Relaxed structures from a DFT study of BuSH adsorbed on Ru(0001), with a full layer of H in fcc hollows

They can include metastable forms and reference structures, such as a clean host or a free molecule. Learned potentials proposed many of the starting structures, and made any amorphous part.

A slab (C4H26Ru64S), relaxed in r2SCAN+rVV10 with the first 32 atoms held:
95
Lattice="10.788 0 0 -5.394 9.3427 0 0 0 28" pbc="T T F"
Ru 0 1.557 5
Ru 2.697 1.557 5
Ru 5.394 1.557 5
Ru 8.091 1.557 5
Ru -1.349 3.893 5
Ru 1.349 3.893 5
Ru 4.045 3.893 5
Ru 6.743 3.893 5
Ru -2.697 6.229 5
Ru 0 6.229 5
Ru 2.697 6.229 5
Ru 5.394 6.229 5
Ru -4.045 8.564 5
Ru -1.349 8.564 5
Ru 1.349 8.564 5
Ru 4.045 8.564 5
Ru 1.349 0.779 7.126
Ru 4.045 0.779 7.126
Ru 6.743 0.779 7.126
Ru 9.44 0.779 7.126
Ru 0 3.114 7.126
Ru 2.697 3.114 7.126
Ru 5.394 3.114 7.126
Ru 8.091 3.114 7.126
Ru -1.349 5.45 7.126
Ru 1.349 5.45 7.126
Ru 4.045 5.45 7.126
Ru 6.743 5.45 7.126
Ru -2.697 7.786 7.126
Ru 0 7.786 7.126
Ru 2.697 7.786 7.126
Ru 5.394 7.786 7.126
Ru 0.008 1.552 9.241
Ru 2.699 1.552 9.244
Ru 5.398 1.556 9.228
Ru 8.097 1.556 9.227
Ru -1.344 3.889 9.227
Ru 1.354 3.891 9.231
Ru 4.052 3.889 9.226
Ru 6.747 3.89 9.236
Ru -2.693 6.226 9.228
Ru 0.005 6.225 9.23
Ru 2.703 6.226 9.231
Ru 5.401 6.226 9.227
Ru -4.04 8.565 9.242
Ru -1.344 8.561 9.231
Ru 1.354 8.562 9.231
Ru 4.051 8.562 9.233
Ru 4.057 0.771 11.335
Ru 6.75 0.776 11.332
Ru 9.444 0.773 11.338
Ru 0.004 3.116 11.336
Ru 2.705 3.115 11.335
Ru 5.403 3.112 11.334
Ru 8.1 3.11 11.336
Ru -1.343 5.446 11.333
Ru 1.356 5.448 11.336
Ru 4.054 5.447 11.334
Ru 6.751 5.448 11.336
Ru -2.687 7.779 11.336
Ru 0.008 7.78 11.335
Ru 2.703 7.781 11.336
Ru 5.4 7.779 11.338
Ru 1.357 0.774 11.373
H -1.329 2.324 12.379
H 4.043 2.324 12.358
H 6.753 2.336 12.367
H 1.358 2.403 12.35
H -2.69 4.664 12.373
H 0.008 4.667 12.373
H 2.713 4.673 12.372
H 5.405 4.669 12.37
H -4.035 7.018 12.377
H -1.335 6.999 12.373
H 1.356 7.002 12.374
H 4.055 6.995 12.373
H -2.63 9.302 12.358
H 0.021 9.332 12.367
H 2.705 9.34 12.372
H 5.333 9.295 12.364
H 2.637 2.803 14.251
H 4.124 0.755 14.355
H 5.096 3.043 14.477
H 6.628 1.046 14.617
S 1.319 0.852 14.726
H 0.274 1.694 14.652
C 2.606 2.091 15.083
C 3.948 1.393 15.231
C 5.096 2.388 15.357
C 6.447 1.697 15.477
H 7.262 2.422 15.519
H 2.336 2.63 15.992
H 3.927 0.726 16.1
H 4.927 3.038 16.223
H 6.497 1.079 16.377

A slab (C4H26Ru64S), relaxed in r2SCAN+rVV10 with the first 32 atoms held:
95
Lattice="10.788 0 0 -5.394 9.3427 0 0 0 28" pbc="T T F"
Ru 0 1.557 5
Ru 2.697 1.557 5
Ru 5.394 1.557 5
Ru 8.091 1.557 5
Ru -1.349 3.893 5
Ru 1.349 3.893 5
Ru 4.045 3.893 5
Ru 6.743 3.893 5
Ru -2.697 6.229 5
Ru 0 6.229 5
Ru 2.697 6.229 5
Ru 5.394 6.229 5
Ru -4.045 8.564 5
Ru -1.349 8.564 5
Ru 1.349 8.564 5
Ru 4.045 8.564 5
Ru 1.349 0.779 7.126
Ru 4.045 0.779 7.126
Ru 6.743 0.779 7.126
Ru 9.44 0.779 7.126
Ru 0 3.114 7.126
Ru 2.697 3.114 7.126
Ru 5.394 3.114 7.126
Ru 8.091 3.114 7.126
Ru -1.349 5.45 7.126
Ru 1.349 5.45 7.126
Ru 4.045 5.45 7.126
Ru 6.743 5.45 7.126
Ru -2.697 7.786 7.126
Ru 0 7.786 7.126
Ru 2.697 7.786 7.126
Ru 5.394 7.786 7.126
Ru 0.008 1.552 9.242
Ru 2.699 1.553 9.243
Ru 5.398 1.556 9.228
Ru 8.096 1.556 9.226
Ru -1.344 3.889 9.228
Ru 1.354 3.89 9.231
Ru 4.051 3.889 9.228
Ru 6.747 3.89 9.236
Ru -2.694 6.226 9.227
Ru 0.004 6.226 9.231
Ru 2.703 6.226 9.23
Ru 5.4 6.226 9.227
Ru -4.04 8.566 9.242
Ru -1.344 8.562 9.233
Ru 1.354 8.562 9.231
Ru 4.051 8.561 9.232
Ru 4.056 0.774 11.337
Ru 6.748 0.776 11.333
Ru 9.444 0.773 11.335
Ru 0.009 3.115 11.336
Ru 2.707 3.115 11.337
Ru 5.4 3.11 11.337
Ru 8.098 3.11 11.335
Ru -1.343 5.446 11.332
Ru 1.357 5.448 11.335
Ru 4.053 5.445 11.334
Ru 6.749 5.447 11.336
Ru -2.686 7.781 11.337
Ru 0.008 7.781 11.336
Ru 2.703 7.78 11.336
Ru 5.398 7.775 11.337
Ru 1.356 0.775 11.372
H -1.329 2.326 12.36
H 4.04 2.324 12.378
H 6.751 2.33 12.372
H 1.362 2.402 12.358
H -2.691 4.663 12.368
H 0.008 4.677 12.364
H 2.709 4.668 12.375
H 5.407 4.664 12.373
H -4.036 7.016 12.378
H -1.338 7 12.372
H 1.358 7.001 12.374
H 4.056 7 12.375
H -2.62 9.298 12.364
H 0.017 9.338 12.373
H 2.698 9.339 12.369
H 5.34 9.3 12.351
H 9.759 0.918 14.27
H 0.064 3.201 14.345
H 8.376 2.971 14.504
H -1.378 5.266 14.596
H -4.323 8.716 14.649
S 1.319 0.693 14.729
C -0.382 1.237 15.095
C -0.403 2.751 15.23
C -1.821 3.292 15.371
C -1.849 4.811 15.472
H -2.872 5.188 15.53
H 10.067 0.751 16.011
H 0.205 3.056 16.089
H 8.488 2.847 16.25
H -1.309 5.159 16.356

A slab (C4H26Ru64S), relaxed in r2SCAN+rVV10 with the first 32 atoms held:
95
Lattice="10.788 0 0 -5.394 9.3427 0 0 0 28" pbc="T T F"
Ru 0 1.557 5
Ru 2.697 1.557 5
Ru 5.394 1.557 5
Ru 8.091 1.557 5
Ru -1.349 3.893 5
Ru 1.349 3.893 5
Ru 4.045 3.893 5
Ru 6.743 3.893 5
Ru -2.697 6.229 5
Ru 0 6.229 5
Ru 2.697 6.229 5
Ru 5.394 6.229 5
Ru -4.045 8.564 5
Ru -1.349 8.564 5
Ru 1.349 8.564 5
Ru 4.045 8.564 5
Ru 1.349 0.779 7.126
Ru 4.045 0.779 7.126
Ru 6.743 0.779 7.126
Ru 9.44 0.779 7.126
Ru 0 3.114 7.126
Ru 2.697 3.114 7.126
Ru 5.394 3.114 7.126
Ru 8.091 3.114 7.126
Ru -1.349 5.45 7.126
Ru 1.349 5.45 7.126
Ru 4.045 5.45 7.126
Ru 6.743 5.45 7.126
Ru -2.697 7.786 7.126
Ru 0 7.786 7.126
Ru 2.697 7.786 7.126
Ru 5.394 7.786 7.126
Ru 0.005 1.555 9.232
Ru 2.701 1.554 9.233
Ru 5.399 1.555 9.232
Ru 8.096 1.554 9.231
Ru -1.344 3.889 9.23
Ru 1.353 3.89 9.232
Ru 4.051 3.89 9.231
Ru 6.747 3.89 9.233
Ru -2.692 6.225 9.231
Ru 0.005 6.225 9.231
Ru 2.702 6.226 9.233
Ru 5.399 6.226 9.232
Ru -4.041 8.562 9.234
Ru -1.343 8.562 9.233
Ru 1.354 8.562 9.232
Ru 4.051 8.562 9.233
Ru 1.355 0.774 11.338
Ru 4.054 0.776 11.337
Ru 6.752 0.775 11.336
Ru 9.448 0.774 11.339
Ru 0.006 3.11 11.337
Ru 2.706 3.111 11.338
Ru 5.401 3.11 11.338
Ru 8.099 3.109 11.337
Ru -1.341 5.444 11.336
Ru 1.356 5.446 11.338
Ru 4.054 5.447 11.337
Ru 6.75 5.446 11.338
Ru -2.69 7.779 11.335
Ru 0.009 7.78 11.335
Ru 2.705 7.781 11.339
Ru 5.401 7.781 11.339
H -1.336 2.328 12.377
H 1.357 2.345 12.367
H 4.054 2.333 12.375
H 6.753 2.334 12.373
H -2.686 4.666 12.373
H 0.008 4.667 12.374
H 2.706 4.665 12.373
H 5.406 4.666 12.374
H -4.037 7.001 12.373
H -1.34 6.992 12.363
H 1.365 7 12.374
H 4.053 7.001 12.376
H -2.68 9.335 12.357
H 0.008 9.339 12.361
H 2.712 9.334 12.371
H 5.392 9.334 12.37
H -2.686 7.961 14.279
H 1.627 1.142 14.375
H -0.171 7.819 14.371
H 6.606 0.584 14.541
H 4.08 0.703 14.507
C -2.672 8.542 15.209
S 1.227 0.231 15.282
C -0.148 8.416 15.292
H 2.025 8.548 15.282
C -1.374 9.321 15.331
C 1.154 9.202 15.358
H -2.784 7.833 16.033
H -0.195 7.698 16.118
H 6.625 0.416 16.296
H 4.011 0.566 16.255

A slab (C4H26Ru64S), relaxed in rev-vdW-DF2 with the first 32 atoms held:
95
Lattice="10.8452 0 0 -5.4226 9.3922 0 0 0 28.1484" pbc="T T F"
Ru 0 1.565 5.027
Ru 2.711 1.565 5.027
Ru 5.423 1.565 5.027
Ru 8.134 1.565 5.027
Ru -1.356 3.914 5.027
Ru 1.356 3.914 5.027
Ru 4.066 3.914 5.027
Ru 6.779 3.914 5.027
Ru -2.711 6.262 5.027
Ru 0 6.262 5.027
Ru 2.711 6.262 5.027
Ru 5.423 6.262 5.027
Ru -4.066 8.609 5.027
Ru -1.356 8.609 5.027
Ru 1.356 8.609 5.027
Ru 4.066 8.609 5.027
Ru 1.356 0.783 7.164
Ru 4.066 0.783 7.164
Ru 6.779 0.783 7.164
Ru 9.49 0.783 7.164
Ru 0 3.131 7.164
Ru 2.711 3.131 7.164
Ru 5.423 3.131 7.164
Ru 8.134 3.131 7.164
Ru -1.356 5.479 7.164
Ru 1.356 5.479 7.164
Ru 4.066 5.479 7.164
Ru 6.779 5.479 7.164
Ru -2.711 7.827 7.164
Ru 0 7.827 7.164
Ru 2.711 7.827 7.164
Ru 5.423 7.827 7.164
Ru 0.009 1.56 9.289
Ru 2.712 1.56 9.292
Ru 5.427 1.564 9.276
Ru 8.14 1.564 9.275
Ru -1.351 3.909 9.276
Ru 1.361 3.911 9.28
Ru 4.074 3.91 9.274
Ru 6.783 3.911 9.283
Ru -2.708 6.259 9.277
Ru 0.005 6.258 9.278
Ru 2.717 6.258 9.28
Ru 5.429 6.259 9.276
Ru -4.062 8.611 9.291
Ru -1.351 8.606 9.279
Ru 1.361 8.607 9.279
Ru 4.073 8.607 9.281
Ru 1.363 0.778 11.436
Ru 4.078 0.775 11.392
Ru 6.785 0.78 11.39
Ru 9.493 0.777 11.396
Ru 0.004 3.133 11.394
Ru 2.719 3.132 11.393
Ru 5.431 3.128 11.393
Ru 8.142 3.127 11.395
Ru -1.351 5.475 11.392
Ru 1.363 5.476 11.394
Ru 4.074 5.476 11.393
Ru 6.785 5.476 11.395
Ru -2.701 7.819 11.394
Ru 0.007 7.822 11.393
Ru 2.717 7.822 11.395
Ru 5.426 7.819 11.396
H -1.337 2.337 12.445
H 4.065 2.337 12.426
H 6.787 2.346 12.437
H 1.366 2.417 12.419
H -2.705 4.689 12.441
H 0.007 4.692 12.441
H 2.726 4.696 12.44
H 5.432 4.69 12.44
H -1.344 7.037 12.441
H 1.363 7.039 12.441
H 4.076 7.032 12.441
H -4.058 7.055 12.444
H 5.358 9.343 12.431
H -2.645 9.351 12.427
H 0.019 9.383 12.434
H 2.717 9.39 12.439
H 2.667 2.772 14.345
H 4.118 0.681 14.414
H 5.146 2.953 14.637
S 1.296 0.824 14.744
H 6.641 0.916 14.724
H 0.262 1.7 14.692
C 2.609 2.031 15.162
C 3.937 1.297 15.313
C 5.112 2.26 15.497
C 6.447 1.53 15.618
H 7.283 2.237 15.724
H 2.33 2.554 16.088
H 3.883 0.597 16.165
H 4.94 2.886 16.391
H 6.458 0.86 16.492

A slab (C4H26Ru64S), relaxed in vdW-DF2 with the first 32 atoms held:
95
Lattice="11.1785 0 0 -5.5893 9.6809 0 0 0 29.0136" pbc="T T F"
Ru 0 1.613 5.181
Ru 2.795 1.613 5.181
Ru 5.589 1.613 5.181
Ru 8.384 1.613 5.181
Ru -1.398 4.034 5.181
Ru 1.398 4.034 5.181
Ru 4.191 4.034 5.181
Ru 6.987 4.034 5.181
Ru -2.795 6.455 5.181
Ru 0 6.455 5.181
Ru 2.795 6.455 5.181
Ru 5.589 6.455 5.181
Ru -4.191 8.874 5.181
Ru -1.398 8.874 5.181
Ru 1.398 8.874 5.181
Ru 4.191 8.874 5.181
Ru 1.398 0.807 7.384
Ru 4.191 0.807 7.384
Ru 6.987 0.807 7.384
Ru 9.782 0.807 7.384
Ru 0 3.227 7.384
Ru 2.795 3.227 7.384
Ru 5.589 3.227 7.384
Ru 8.384 3.227 7.384
Ru -1.398 5.647 7.384
Ru 1.398 5.647 7.384
Ru 4.191 5.647 7.384
Ru 6.987 5.647 7.384
Ru -2.795 8.068 7.384
Ru 0 8.068 7.384
Ru 2.795 8.068 7.384
Ru 5.589 8.068 7.384
Ru 0.007 1.609 9.57
Ru 2.798 1.609 9.57
Ru 5.595 1.611 9.562
Ru 8.39 1.611 9.563
Ru -1.392 4.03 9.564
Ru 1.403 4.031 9.565
Ru 4.199 4.031 9.562
Ru 6.993 4.031 9.568
Ru -2.79 6.451 9.564
Ru 0.005 6.45 9.565
Ru 2.801 6.451 9.566
Ru 5.596 6.451 9.564
Ru -4.186 8.873 9.571
Ru -1.392 8.87 9.565
Ru 1.403 8.871 9.565
Ru 4.198 8.871 9.567
Ru 4.2 0.8 11.742
Ru 6.994 0.803 11.743
Ru 9.787 0.802 11.748
Ru 0.005 3.226 11.747
Ru 2.801 3.226 11.744
Ru 5.597 3.224 11.743
Ru 8.392 3.223 11.747
Ru -1.392 5.644 11.745
Ru 1.404 5.644 11.747
Ru 4.199 5.644 11.746
Ru 6.993 5.645 11.747
Ru -2.787 8.063 11.746
Ru 0.007 8.063 11.746
Ru 2.801 8.064 11.747
Ru 5.595 8.063 11.748
Ru 1.404 0.802 11.76
H -1.386 2.414 12.775
H 4.191 2.413 12.757
H 6.993 2.419 12.765
H 1.405 2.451 12.757
H -2.79 4.835 12.77
H 0.006 4.837 12.771
H 2.804 4.838 12.77
H 5.596 4.836 12.77
H -4.185 7.264 12.772
H -1.389 7.257 12.77
H 1.402 7.257 12.77
H 4.198 7.254 12.77
H -2.763 9.663 12.761
H 0.009 9.676 12.765
H 2.801 9.679 12.769
H 5.565 9.66 12.765
H 2.835 2.807 14.932
H 4.261 0.716 15.007
H 5.385 2.966 15.094
H 6.836 0.886 15.16
H 0.434 1.857 15.503
S 1.419 0.938 15.601
C 2.834 2.139 15.796
C 4.158 1.364 15.885
C 6.714 1.534 16.033
C 5.381 2.304 15.968
H 7.564 2.22 16.059
H 2.664 2.729 16.698
H 4.141 0.705 16.761
H 5.285 2.951 16.847
H 6.761 0.904 16.925
